Relaxed structures from a DFT study of Co on N's site in free-standing monolayer h-BN

They can include metastable forms and reference structures, such as a clean host or a free molecule. Learned potentials proposed many of the starting structures, and made any amorphous part.

A slab (B81CoN80, charge +1, net moment 1 μB), relaxed in HSE06:
162
Lattice="22.4557 0 0 -11.2278 19.4472 0 0 0 16" pbc="T T F"
Co -0.063 1.482 7.09
B 21.1 2.223 8.246
B 1.337 2.173 8.279
B 11.261 19.365 8.277
N 1.245 3.59 8.393
N 9.989 18.735 8.388
B 19.945 0.001 8.468
N 2.514 1.431 8.51
N 19.933 1.448 8.46
N -1.268 3.621 8.464
B -0.009 4.334 8.475
B 2.509 4.327 8.547
B 9.983 17.272 8.541
N -9.962 18.716 8.509
B 3.769 2.164 8.635
B 18.681 2.173 8.634
N 3.745 3.599 8.619
B 19.934 4.343 8.639
N -0.002 5.755 8.604
N 2.495 5.755 8.619
B 1.25 6.484 8.642
N 8.738 16.57 8.61
N 11.231 16.566 8.615
B 7.484 17.283 8.63
B 12.486 17.263 8.633
N 7.49 18.732 8.593
B -8.704 19.431 8.569
B 17.459 0.002 8.685
N 4.996 1.439 8.738
N 17.456 1.443 8.714
N 18.702 3.607 8.688
B 4.999 4.325 8.71
N -2.502 5.768 8.723
N 4.991 5.76 8.723
B -1.253 6.487 8.697
B 3.747 6.483 8.693
N 1.247 7.916 8.712
N 3.743 7.918 8.731
B 2.497 8.642 8.738
N 7.489 14.407 8.723
N 9.982 14.406 8.718
B 6.239 15.124 8.728
B 8.735 15.121 8.685
B 11.23 15.116 8.707
N -8.729 16.562 8.738
N 6.243 16.569 8.699
B 4.99 17.286 8.744
N -7.479 18.723 8.706
N 4.994 18.729 8.748
B 14.968 0.001 8.809
N 7.487 1.441 8.844
N 14.968 1.442 8.831
B 6.248 2.163 8.79
B 16.205 2.165 8.796
N 6.238 3.601 8.777
N 16.213 3.604 8.827
B 7.489 4.324 8.822
B 17.45 4.33 8.789
N 7.485 5.762 8.818
N 17.461 5.765 8.832
B 6.241 6.484 8.777
B 8.734 6.484 8.85
B 18.703 6.491 8.805
N -3.745 7.925 8.843
N -1.248 7.918 8.762
N 6.238 7.922 8.785
N 8.732 7.923 8.843
B -2.497 8.644 8.822
B 0 8.643 8.758
B 4.992 8.643 8.766
B 7.487 8.643 8.813
N 0.001 10.079 8.802
N 2.496 10.08 8.773
N 4.991 10.082 8.778
N 7.486 10.084 8.804
N 9.98 10.084 8.842
B -1.246 10.802 8.841
B 1.249 10.802 8.799
B 3.744 10.803 8.781
B 6.239 10.803 8.786
B 8.733 10.803 8.811
B 11.227 10.803 8.85
N 1.25 12.242 8.823
N 3.745 12.243 8.79
N 6.24 12.245 8.775
N 8.734 12.245 8.782
N 11.228 12.245 8.817
B 2.497 12.963 8.811
B 4.992 12.964 8.777
B 7.487 12.963 8.761
B 9.981 12.961 8.774
B 12.475 12.96 8.823
N -7.485 14.404 8.847
N 2.498 14.405 8.818
N 4.994 14.406 8.765
N 12.476 14.405 8.776
B 1.25 15.124 8.846
B 3.745 15.125 8.791
B 13.726 15.116 8.791
N -6.236 16.564 8.83
N 3.747 16.567 8.789
B -7.477 17.276 8.762
B -4.985 17.283 8.849
B 2.497 17.286 8.829
N -4.988 18.726 8.829
N 2.498 18.727 8.841
B -6.224 19.445 8.761
B 7.492 0 8.855
B 9.983 0 8.888
B 12.476 0 8.872
N 9.981 1.441 8.889
N 12.475 1.441 8.885
B 8.737 2.162 8.868
B 11.228 2.162 8.894
B 13.718 2.163 8.872
N 8.732 3.602 8.863
N 11.226 3.602 8.899
N 13.72 3.603 8.889
B 9.98 4.324 8.883
B 12.472 4.324 8.902
B 14.963 4.326 8.874
N 9.979 5.763 8.88
N 12.473 5.763 8.907
N 14.967 5.764 8.893
B 11.226 6.484 8.895
B 13.718 6.485 8.907
B 16.21 6.487 8.878
N 11.226 7.924 8.888
N 13.721 7.924 8.91
N 16.215 7.925 8.897
B 9.98 8.644 8.86
B 12.473 8.644 8.896
B 14.967 8.645 8.907
B 17.461 8.646 8.882
N -4.991 10.084 8.896
N -2.494 10.081 8.854
N 12.474 10.085 8.882
N 14.969 10.085 8.905
B -6.239 10.804 8.902
B -3.743 10.803 8.884
B 13.721 10.803 8.888
N -6.238 12.244 8.896
N -3.741 12.243 8.894
N -1.246 12.242 8.863
N 13.722 12.245 8.866
B -7.485 12.961 8.873
B -4.989 12.962 8.895
B -2.493 12.963 8.884
B 0.002 12.963 8.851
N -4.989 14.404 8.887
N -2.493 14.404 8.89
N 0.003 14.404 8.864
B -6.234 15.12 8.858
B -3.74 15.123 8.888
B -1.245 15.124 8.882
N -3.741 16.565 8.88
N -1.245 16.565 8.887
N 1.251 16.566 8.854
B -2.491 17.285 8.886
B 0.003 17.286 8.877
N -2.493 18.727 8.882
N 0.002 18.727 8.884

A slab (B81CoN80, charge +2, net moment 2 μB), relaxed in r2SCAN+rVV10:
162
Lattice="22.4948 0 0 -11.2474 19.4811 0 0 0 16" pbc="T T F"
Co -0.014 1.451 7.088
B 1.352 2.217 8.259
B 21.156 2.216 8.295
B 11.253 19.367 8.259
N 1.254 3.621 8.419
N 9.989 18.749 8.417
N 2.514 1.439 8.474
N 19.982 1.443 8.47
N -1.256 3.62 8.471
B -0.001 4.353 8.493
N -9.987 18.749 8.473
B -8.726 19.469 8.532
B 8.727 19.471 8.49
B 3.777 2.173 8.612
B 18.718 2.174 8.625
N 3.754 3.611 8.624
B 2.522 4.35 8.57
B 19.974 4.348 8.627
N 0 5.772 8.622
N 11.247 16.589 8.623
B 9.991 17.286 8.568
B 12.504 17.288 8.612
N 7.498 18.76 8.617
B 5.009 0 8.73
B 17.486 0 8.695
N 5.003 1.445 8.713
N 17.492 1.444 8.704
N 18.741 3.61 8.67
B 5.011 4.336 8.727
N -2.503 5.775 8.708
N 2.503 5.776 8.657
B -1.255 6.502 8.701
B 1.255 6.503 8.673
B 3.758 6.5 8.736
N 1.25 7.935 8.746
B 8.747 15.141 8.733
B 11.247 15.138 8.727
N -8.747 16.591 8.713
N 6.25 16.595 8.74
N 8.747 16.59 8.653
B -7.494 17.308 8.731
B 7.493 17.308 8.668
N -7.498 18.759 8.671
B 7.502 0.001 8.834
B 14.993 0 8.812
N 7.499 1.444 8.83
N 14.995 1.444 8.823
B 6.258 2.169 8.779
B 16.237 2.168 8.782
N 6.25 3.609 8.783
N 16.245 3.609 8.807
B 7.504 4.331 8.837
B 17.484 4.336 8.768
N 5.001 5.774 8.76
N 7.5 5.773 8.848
N 17.494 5.773 8.81
B 6.253 6.498 8.819
B 18.738 6.5 8.787
N -3.75 7.937 8.83
N -1.25 7.935 8.769
N 3.751 7.938 8.782
N 6.25 7.937 8.838
B -2.501 8.661 8.82
B 0 8.66 8.779
B 2.502 8.661 8.783
B 5.003 8.661 8.822
N 0 10.099 8.823
N 2.5 10.1 8.819
N 4.999 10.101 8.838
B -1.251 10.824 8.85
B 1.251 10.824 8.832
B 3.75 10.822 8.834
B 6.248 10.823 8.848
N 3.749 12.266 8.841
N 6.249 12.265 8.837
N 8.748 12.265 8.837
N 11.247 12.264 8.849
B 2.499 12.988 8.848
B 5 12.987 8.832
B 7.498 12.983 8.82
B 9.996 12.981 8.818
B 12.498 12.982 8.839
N -7.499 14.429 8.834
N 2.5 14.431 8.849
N 5 14.431 8.815
N 7.498 14.428 8.779
N 9.997 14.428 8.758
N 12.497 14.428 8.785
B -6.247 15.149 8.838
B 6.247 15.148 8.778
B 13.748 15.142 8.781
B 3.749 15.15 8.827
N -6.251 16.596 8.802
N 3.751 16.596 8.816
B -4.998 17.316 8.822
B 2.498 17.317 8.843
B 4.998 17.316 8.773
N -5 18.761 8.801
N 2.501 18.76 8.845
N 5 18.761 8.762
B 9.997 0.001 8.877
B 12.498 0.001 8.869
N 9.998 1.444 8.881
N 12.497 1.443 8.878
B 8.752 2.167 8.863
B 11.247 2.164 8.888
B 13.743 2.166 8.863
N 8.748 3.609 8.868
N 11.247 3.608 8.898
N 13.746 3.608 8.879
B 9.998 4.331 8.892
B 12.497 4.331 8.899
B 14.991 4.331 8.859
N 9.998 5.773 8.899
N 12.497 5.772 8.91
N 14.995 5.773 8.88
B 8.751 6.496 8.881
B 11.247 6.493 8.91
B 13.744 6.495 8.904
B 16.242 6.497 8.862
N 8.748 7.937 8.885
N 11.247 7.937 8.911
N 13.746 7.937 8.912
N 16.246 7.937 8.884
B -5.002 8.661 8.87
B 7.5 8.658 8.865
B 9.997 8.659 8.897
B 12.498 8.659 8.912
B 14.995 8.658 8.904
N -4.999 10.101 8.887
N -2.5 10.1 8.853
N 7.499 10.101 8.863
N 9.998 10.101 8.886
N 12.497 10.101 8.902
N 14.996 10.101 8.904
B -6.248 10.823 8.896
B -3.75 10.822 8.877
B 8.749 10.822 8.865
B 11.247 10.819 8.882
B 13.745 10.822 8.896
N -6.249 12.265 8.888
N -3.749 12.266 8.885
N -1.25 12.265 8.869
N 1.25 12.265 8.852
N 13.746 12.265 8.873
B -5 12.987 8.884
B -2.499 12.988 8.881
B 0 12.986 8.866
B 14.997 12.983 8.868
N -5 14.431 8.869
N -2.5 14.431 8.882
N 0 14.43 8.873
B -3.749 15.15 8.872
B -1.251 15.153 8.879
B 1.251 15.153 8.863
N -3.751 16.596 8.859
N -1.25 16.596 8.879
N 1.25 16.596 8.864
B -2.498 17.317 8.869
B 0 17.316 8.875
N -2.5 18.761 8.865
N 0 18.76 8.878

A slab (B81CoN80, charge +2, net moment 2 μB), relaxed in rev-vdW-DF2:
162
Lattice="22.5838 0 0 -11.2919 19.5581 0 0 0 16" pbc="T T F"
Co -0.049 1.481 7.085
B 21.22 2.236 8.221
B 11.324 19.466 8.244
B 1.35 2.192 8.251
N 20.047 1.454 8.439
N -1.273 3.643 8.444
N 1.253 3.617 8.381
N 10.041 18.838 8.369
B 20.057 0 8.45
N 2.53 1.439 8.499
B -0.008 4.361 8.46
B 2.526 4.354 8.535
B 10.039 17.367 8.521
N -10.018 18.821 8.493
B 3.79 2.176 8.631
B 18.788 2.184 8.614
N 3.767 3.621 8.613
B 20.049 4.368 8.618
N -0.002 5.79 8.596
N 2.51 5.791 8.615
B 1.257 6.522 8.638
N 8.786 16.662 8.601
N 11.295 16.658 8.599
B 7.527 17.382 8.626
B 12.557 17.361 8.62
N 7.531 18.837 8.585
B -8.755 19.542 8.56
B 17.559 0.002 8.68
N 5.025 1.448 8.745
N 17.556 1.451 8.701
N 18.809 3.628 8.666
B 5.027 4.349 8.714
N -2.516 5.802 8.707
N 5.019 5.794 8.73
B -1.26 6.524 8.688
B 3.769 6.52 8.698
N 1.255 7.963 8.716
N 3.764 7.965 8.742
B 2.511 8.692 8.748
N 7.531 14.489 8.732
N 10.039 14.487 8.717
B 6.275 15.211 8.739
B 8.784 15.207 8.685
B 11.293 15.202 8.701
N -8.779 16.656 8.737
N 6.278 16.663 8.705
N -7.522 18.83 8.71
B 5.03 -0.001 8.772
B 15.055 0.001 8.816
N 15.053 1.45 8.833
B 6.282 2.175 8.803
B 16.299 2.177 8.788
N 6.274 3.622 8.788
N 16.305 3.624 8.815
B 7.531 4.348 8.836
B 17.552 4.354 8.773
N 7.528 5.795 8.832
N 17.561 5.798 8.817
B 6.276 6.521 8.79
B 18.811 6.527 8.792
N -3.766 7.97 8.837
N -1.255 7.965 8.76
N 6.273 7.967 8.801
B -2.511 8.693 8.822
B 0 8.692 8.762
B 5.02 8.692 8.781
B 7.528 8.693 8.829
N 0.001 10.138 8.813
N 2.51 10.138 8.789
N 5.019 10.14 8.796
N 7.528 10.141 8.822
B 1.256 10.864 8.815
B 3.765 10.864 8.799
B 6.274 10.865 8.805
B 8.783 10.865 8.826
N 1.256 12.312 8.843
N 3.765 12.314 8.811
N 6.275 12.315 8.793
N 8.783 12.315 8.794
N 11.292 12.314 8.825
B 2.511 13.038 8.832
B 5.02 13.039 8.796
B 7.529 13.038 8.774
B 10.037 13.036 8.781
B 12.547 13.035 8.829
N 2.512 14.487 8.841
N 5.022 14.489 8.783
N 12.547 14.486 8.777
B 3.766 15.211 8.811
B 13.804 15.203 8.794
N -6.272 16.659 8.845
N 3.768 16.662 8.807
B -7.521 17.376 8.768
B 2.511 17.385 8.849
B 5.019 17.385 8.754
N -5.017 18.834 8.848
N 5.021 18.836 8.752
B 7.532 0 8.877
B 10.039 0 8.912
B 12.548 0 8.891
N 7.53 1.449 8.862
N 10.038 1.449 8.909
N 12.546 1.449 8.899
B 8.785 2.174 8.887
B 11.292 2.173 8.91
B 13.797 2.175 8.878
N 8.782 3.622 8.879
N 11.291 3.622 8.911
N 13.799 3.623 8.891
B 10.037 4.347 8.898
B 12.544 4.348 8.908
B 15.05 4.349 8.869
N 10.036 5.796 8.893
N 12.544 5.796 8.912
N 15.053 5.797 8.887
B 8.783 6.52 8.864
B 11.29 6.52 8.905
B 13.798 6.521 8.908
B 16.305 6.523 8.87
N 8.782 7.968 8.858
N 11.29 7.969 8.898
N 13.799 7.969 8.913
N 16.308 7.97 8.893
B -5.022 8.695 8.881
B 10.036 8.693 8.874
B 12.545 8.694 8.904
B 15.053 8.694 8.909
N -5.019 10.142 8.901
N -2.509 10.139 8.862
N 10.036 10.142 8.856
N 12.545 10.142 8.891
N 15.055 10.142 8.911
B -6.274 10.866 8.911
B -3.764 10.865 8.894
B -1.254 10.864 8.854
B 11.291 10.865 8.861
B 13.8 10.865 8.896
N -6.273 12.314 8.909
N -3.763 12.313 8.91
N -1.253 12.312 8.882
N 13.8 12.314 8.875
B -7.528 13.036 8.884
B -5.018 13.037 8.912
B -2.508 13.037 8.905
B 0.002 13.037 8.873
N -7.527 14.486 8.857
N -5.018 14.486 8.907
N -2.508 14.486 8.915
N 0.002 14.486 8.889
B -6.271 15.208 8.874
B -3.762 15.21 8.912
B -1.253 15.211 8.909
B 1.257 15.211 8.871
N -3.763 16.66 8.906
N -1.253 16.66 8.914
N 1.257 16.66 8.879
B -5.015 17.383 8.87
B -2.507 17.384 8.912
B 0.002 17.384 8.903
N -2.508 18.833 8.908
N 0.002 18.833 8.908
N 2.511 18.834 8.857

A slab (B81CoN80, charge +1, net moment 1 μB), relaxed in rev-vdW-DF2:
162
Lattice="22.5838 0 0 -11.2919 19.5581 0 0 0 16" pbc="T T F"
Co 0.059 1.484 7.136
B 1.365 2.237 8.264
B 21.236 2.189 8.279
B 11.259 19.471 8.281
N -1.252 3.615 8.403
N -10.042 18.84 8.401
B 2.527 0.001 8.483
N 20.054 1.439 8.528
N 2.538 1.455 8.485
N 1.274 3.643 8.488
B 0.01 4.36 8.486
B 20.059 4.354 8.538
B 12.545 17.368 8.536
N 10.019 18.822 8.529
B 18.794 2.176 8.639
N 18.817 3.62 8.611
N -2.509 5.791 8.6
N 0.002 5.79 8.604
B -1.257 6.523 8.623
N -8.786 16.663 8.597
N 11.289 16.66 8.61
B -7.526 17.381 8.619
B 10.027 17.362 8.639
N -7.531 18.838 8.599
B 8.755 19.543 8.587
B 5.027 0.002 8.686
N 17.559 1.448 8.74
N 5.029 1.451 8.722
B 3.796 2.185 8.651
N 3.775 3.628 8.702
B 2.536 4.368 8.653
B 17.556 4.35 8.689
N 2.516 5.802 8.725
N 17.564 5.794 8.69
B 1.261 6.525 8.69
B 16.306 6.522 8.734
B 18.814 6.522 8.661
N -3.764 7.965 8.687
N -1.254 7.963 8.678
N 1.255 7.965 8.737
N 16.31 7.968 8.732
B -5.021 8.693 8.712
B -2.511 8.693 8.692
B 0 8.693 8.72
N -5.019 10.14 8.717
N -2.51 10.138 8.715
N 0 10.138 8.749
N 15.056 10.141 8.743
B -6.274 10.865 8.725
B -3.765 10.865 8.719
B -1.256 10.865 8.739
N -6.275 12.314 8.716
N -3.765 12.313 8.725
N 13.801 12.314 8.73
B -7.529 13.036 8.71
B -5.02 13.038 8.717
B -2.511 13.038 8.744
B 12.547 13.034 8.731
N -7.53 14.489 8.684
N -5.021 14.488 8.713
N 12.545 14.487 8.688
B -6.274 15.21 8.689
B -3.765 15.211 8.737
B 11.291 15.202 8.688
B 13.801 15.206 8.658
N -6.277 16.663 8.674
N -3.767 16.662 8.746
N 8.779 16.656 8.74
B -5.017 17.385 8.716
N -5.02 18.836 8.733
N 7.522 18.83 8.719
B 7.531 0.001 8.786
B 10.038 0.001 8.832
B 12.544 0.001 8.848
B 15.05 0 8.833
B 17.552 -0.002 8.764
N 7.532 1.45 8.814
N 10.039 1.449 8.848
N 15.054 1.449 8.822
B 6.287 2.178 8.791
B 8.788 2.176 8.844
B 13.797 2.175 8.835
B 16.3 2.176 8.777
N 6.279 3.625 8.819
N 13.802 3.623 8.825
N 16.31 3.623 8.755
B 12.546 4.349 8.839
B 15.052 4.349 8.787
B 5.034 4.355 8.789
N 5.024 5.799 8.82
N 12.548 5.796 8.829
N 15.056 5.796 8.773
B 3.775 6.529 8.793
B 11.294 6.521 8.842
B 13.8 6.521 8.798
N 3.767 7.971 8.816
N 11.294 7.969 8.831
N 13.802 7.969 8.785
B 2.512 8.695 8.789
B 5.024 8.696 8.845
B 10.04 8.693 8.842
B 12.547 8.693 8.801
B 15.054 8.693 8.754
N 2.509 10.14 8.806
N 5.02 10.142 8.849
N 10.039 10.142 8.828
N 12.547 10.142 8.784
B 1.255 10.865 8.786
B 3.765 10.865 8.833
B 8.785 10.864 8.838
B 11.293 10.864 8.796
B 13.801 10.864 8.753
N -1.256 12.312 8.756
N 1.254 12.312 8.8
N 3.763 12.313 8.839
N 6.274 12.314 8.85
N 8.784 12.314 8.823
N 11.293 12.314 8.771
B -0.001 13.038 8.785
B 2.508 13.037 8.826
B 5.018 13.036 8.848
B 7.528 13.034 8.834
B 10.038 13.034 8.785
N -2.512 14.487 8.754
N -0.002 14.486 8.798
N 2.508 14.486 8.834
N 5.018 14.486 8.847
N 7.528 14.485 8.821
N 10.038 14.487 8.753
B -1.256 15.211 8.784
B 1.253 15.211 8.823
B 3.762 15.209 8.844
B 6.271 15.206 8.832
B 8.78 15.202 8.776
N -1.257 16.661 8.799
N 1.253 16.66 8.834
N 3.763 16.66 8.845
N 6.272 16.659 8.818
B -2.51 17.385 8.783
B -0.002 17.385 8.825
B 2.506 17.384 8.845
B 5.014 17.382 8.83
B 7.52 17.375 8.764
N -2.511 18.834 8.804
N -0.001 18.834 8.839
N 2.508 18.834 8.847
N 5.016 18.833 8.818
N 12.546 1.449 8.851
B 11.293 2.175 8.854
N 8.786 3.623 8.859
N 11.294 3.623 8.856
B 10.041 4.349 8.862
B 7.537 4.351 8.851
N 7.532 5.797 8.863
N 10.04 5.797 8.861
B 6.281 6.524 8.852
B 8.788 6.522 8.864
N 6.276 7.97 8.859
N 8.785 7.97 8.86
B 7.532 8.694 8.861
N 7.53 10.142 8.855
B 6.275 10.865 8.854

A slab (B81CoN80), relaxed in rev-vdW-DF2:
162
Lattice="22.5838 0 0 -11.2919 19.5581 0 0 0 16" pbc="T T F"
Co 0.003 1.448 7.083
B 1.32 2.21 8.135
B 21.266 2.21 8.129
B 11.293 19.484 8.133
N 2.529 1.449 8.425
N 20.055 1.449 8.413
N -1.264 3.639 8.416
N 1.264 3.638 8.42
N -10.027 18.817 8.423
N 10.028 18.817 8.415
B 0 4.353 8.482
B -8.777 19.555 8.49
B 8.777 19.555 8.476
B 3.772 2.174 8.605
B 18.812 2.174 8.591
N 3.768 3.624 8.641
N 18.816 3.624 8.632
B -2.514 4.353 8.595
B 2.514 4.353 8.6
N 11.292 16.656 8.638
B -10.034 17.378 8.603
B 10.034 17.378 8.594
N 7.528 18.834 8.644
B 5.018 0 8.733
B 17.565 0 8.711
N 5.022 1.449 8.72
N 17.562 1.449 8.702
B 17.565 4.346 8.744
N -2.511 5.798 8.71
N 0 5.794 8.653
N 2.511 5.798 8.711
B -1.255 6.519 8.722
B 1.254 6.519 8.721
B 11.292 15.212 8.749
N -8.781 16.658 8.721
N 8.781 16.658 8.703
B -7.528 17.385 8.734
B 7.528 17.385 8.711
N -7.529 18.834 8.665
B 7.527 0 8.849
B 15.057 0 8.83
N 7.528 1.449 8.845
N 15.056 1.449 8.829
B 6.274 2.173 8.793
B 16.31 2.173 8.777
N 6.273 3.622 8.802
N 16.31 3.622 8.792
B 5.019 4.346 8.751
B 15.056 4.346 8.848
N 5.019 5.795 8.797
N 17.565 5.795 8.796
B -3.764 6.52 8.786
B 3.764 6.52 8.784
B 6.273 6.519 8.849
N -3.764 7.968 8.841
N -1.254 7.967 8.801
N 1.254 7.967 8.798
N 3.764 7.968 8.832
B -2.509 8.691 8.843
B 0 8.691 8.822
B 2.509 8.692 8.834
B 10.037 13.039 8.848
N 7.528 14.487 8.826
N 10.037 14.487 8.793
N 12.546 14.487 8.803
B -8.782 15.211 8.796
B 6.274 15.213 8.826
B 8.782 15.211 8.778
N -6.275 16.662 8.815
N 6.274 16.662 8.788
B -5.02 17.386 8.836
B 5.019 17.385 8.81
N -5.02 18.834 8.813
N 5.02 18.834 8.789
B 10.037 0 8.892
B 12.547 0 8.885
N 10.037 1.449 8.893
N 12.547 1.449 8.886
B 8.782 2.173 8.875
B 11.292 2.173 8.896
B 13.801 2.173 8.865
N 8.782 3.622 8.88
N 11.292 3.622 8.901
N 13.802 3.622 8.874
B 7.527 4.346 8.853
B 10.037 4.346 8.899
B 12.547 4.346 8.896
N 7.527 5.795 8.869
N 10.037 5.795 8.906
N 12.547 5.795 8.906
N 15.056 5.795 8.869
B 8.782 6.519 8.895
B 11.292 6.519 8.912
B 13.802 6.519 8.898
B 16.311 6.519 8.852
N 6.273 7.968 8.872
N 8.782 7.968 8.903
N 11.292 7.968 8.917
N 13.801 7.968 8.91
N 16.311 7.968 8.882
B -5.018 8.692 8.877
B 5.018 8.692 8.864
B 7.527 8.692 8.892
B 10.037 8.693 8.911
B 12.547 8.693 8.915
B 15.056 8.692 8.904
N -5.019 10.141 8.899
N -2.509 10.14 8.88
N 0 10.14 8.865
N 2.509 10.141 8.868
N 5.018 10.141 8.88
N 7.528 10.141 8.894
N 10.037 10.142 8.904
N 12.546 10.142 8.91
N 15.056 10.141 8.91
B -6.273 10.866 8.907
B -3.764 10.865 8.897
B -1.255 10.865 8.883
B 1.254 10.865 8.876
B 3.763 10.865 8.879
B 6.273 10.866 8.886
B 8.782 10.866 8.892
B 11.292 10.866 8.898
B 13.801 10.866 8.905
N -6.274 12.315 8.903
N -3.764 12.314 8.908
N -1.255 12.314 8.902
N 1.254 12.314 8.893
N 3.764 12.314 8.886
N 6.273 12.315 8.878
N 8.782 12.315 8.87
N 11.292 12.315 8.87
N 13.801 12.315 8.887
B -7.528 13.039 8.883
B -5.019 13.039 8.902
B -2.51 13.039 8.907
B 0 13.039 8.901
B 2.509 13.039 8.89
B 5.019 13.039 8.876
B 7.528 13.039 8.86
B 12.546 13.04 8.857
N -7.528 14.488 8.851
N -5.02 14.488 8.889
N -2.51 14.488 8.907
N 0 14.488 8.905
N 2.509 14.488 8.889
N 5.019 14.488 8.861
B -6.274 15.213 8.854
B -3.765 15.212 8.893
B -1.255 15.212 8.906
B 1.255 15.212 8.897
B 3.764 15.212 8.869
N -3.765 16.661 8.879
N -1.255 16.661 8.903
N 1.255 16.661 8.893
N 3.765 16.661 8.854
B -2.51 17.385 8.889
B 0 17.385 8.899
B 2.51 17.385 8.872
N -2.51 18.834 8.882
N 0 18.834 8.896
N 2.51 18.834 8.866

A slab (B81CoN80, charge -1, net moment 1 μB), relaxed in rev-vdW-DF2:
162
Lattice="22.5838 0 0 -11.2919 19.5581 0 0 0 16" pbc="T T F"
Co 0 1.449 7.056
B 1.267 2.181 8.182
B 21.317 2.18 8.183
B 11.292 19.544 8.183
N 2.517 1.446 8.5
N 20.067 1.446 8.501
N -1.256 3.63 8.501
N 1.256 3.63 8.5
N -10.031 18.829 8.499
N 10.031 18.829 8.501
B 2.504 0.003 8.565
B 20.079 0.003 8.567
B 3.751 2.166 8.648
B 18.833 2.166 8.65
B -2.496 4.339 8.649
B 0 4.341 8.566
B 2.496 4.338 8.649
B -10.037 17.4 8.646
B 10.037 17.4 8.649
N 3.763 3.621 8.673
N 18.821 3.621 8.674
N 0 5.796 8.723
N 11.292 16.662 8.671
N -7.527 18.833 8.72
N 7.527 18.833 8.725
B 5.012 0 8.773
B 17.572 0 8.778
N 5.018 1.447 8.756
N 17.566 1.447 8.759
B 6.265 2.17 8.809
B 16.319 2.17 8.811
N 6.271 3.62 8.807
N 16.313 3.62 8.808
B 5.008 4.34 8.763
B 7.521 4.343 8.845
B 15.062 4.343 8.845
B 17.576 4.34 8.763
N -2.507 5.795 8.757
N 2.507 5.795 8.758
N 5.016 5.794 8.807
N 17.568 5.794 8.806
B -3.757 6.514 8.808
B -1.251 6.514 8.775
B 1.251 6.514 8.775
B 3.757 6.514 8.81
B 6.267 6.516 8.845
B 16.317 6.516 8.842
N -1.254 7.969 8.846
N 1.254 7.969 8.847
N 11.292 12.317 8.849
B 10.037 13.046 8.842
B 12.546 13.046 8.839
N 10.037 14.49 8.805
N 12.547 14.49 8.801
B -8.784 15.221 8.803
B 8.784 15.221 8.809
B 11.292 15.224 8.759
N -8.781 16.662 8.752
N -6.272 16.661 8.841
N 6.272 16.661 8.85
N 8.781 16.663 8.758
B -7.531 17.391 8.77
B 7.531 17.391 8.777
N -5.019 18.833 8.844
B 7.524 -0.001 8.87
B 10.036 -0.001 8.911
B 12.548 -0.001 8.913
B 15.06 -0.001 8.875
N 7.526 1.447 8.859
N 10.037 1.448 8.9
N 12.547 1.448 8.901
N 15.057 1.447 8.862
B 8.778 2.171 8.877
B 11.292 2.172 8.898
B 13.805 2.171 8.879
N 8.781 3.621 8.871
N 11.292 3.621 8.889
N 13.803 3.621 8.871
B 10.035 4.344 8.88
B 12.549 4.344 8.88
N 7.526 5.794 8.854
N 10.037 5.794 8.877
N 12.547 5.794 8.876
N 15.058 5.794 8.852
B 8.779 6.518 8.87
B 11.292 6.518 8.878
B 13.804 6.518 8.868
N -3.762 7.968 8.856
N 3.762 7.968 8.86
N 6.272 7.967 8.87
N 8.782 7.968 8.876
N 11.292 7.968 8.877
N 13.802 7.968 8.873
N 16.312 7.967 8.866
B -5.015 8.69 8.873
B -2.506 8.689 8.87
B 0 8.689 8.868
B 2.506 8.689 8.873
B 5.015 8.69 8.878
B 7.525 8.692 8.879
B 10.036 8.693 8.877
B 12.548 8.693 8.875
B 15.059 8.692 8.874
N -5.018 10.141 8.893
N -2.509 10.142 8.903
N 0 10.142 8.907
N 2.509 10.141 8.907
N 5.018 10.141 8.9
N 7.527 10.142 8.887
N 10.037 10.142 8.875
N 12.547 10.142 8.872
N 15.057 10.142 8.881
B -6.272 10.866 8.889
B -3.763 10.865 8.905
B -1.254 10.864 8.915
B 1.254 10.864 8.917
B 3.763 10.865 8.912
B 6.272 10.866 8.897
B 8.782 10.868 8.878
B 11.292 10.869 8.866
B 13.802 10.868 8.873
N -6.273 12.315 8.891
N -3.763 12.315 8.917
N -1.254 12.315 8.933
N 1.254 12.315 8.935
N 3.764 12.315 8.924
N 6.273 12.315 8.9
N 8.782 12.316 8.869
N 13.801 12.316 8.863
B -7.528 13.043 8.869
B -5.019 13.04 8.903
B -2.509 13.039 8.928
B 0 13.038 8.939
B 2.509 13.039 8.934
B 5.019 13.04 8.912
B 7.528 13.043 8.877
N -7.527 14.489 8.851
N -5.018 14.488 8.898
N -2.509 14.488 8.931
N 0 14.488 8.944
N 2.509 14.488 8.937
N 5.018 14.488 8.908
N 7.528 14.489 8.86
B -6.275 15.216 8.865
B -3.765 15.213 8.911
B -1.255 15.212 8.937
B 1.255 15.212 8.941
B 3.765 15.213 8.92
B 6.275 15.216 8.874
N -3.763 16.66 8.903
N -1.254 16.66 8.934
N 1.255 16.66 8.937
N 3.763 16.66 8.911
B -5.021 17.387 8.863
B -2.511 17.385 8.915
B 0 17.385 8.933
B 2.511 17.385 8.92
B 5.021 17.387 8.871
N -2.509 18.833 8.905
N 0 18.833 8.924
N 2.51 18.833 8.909
N 5.019 18.833 8.85
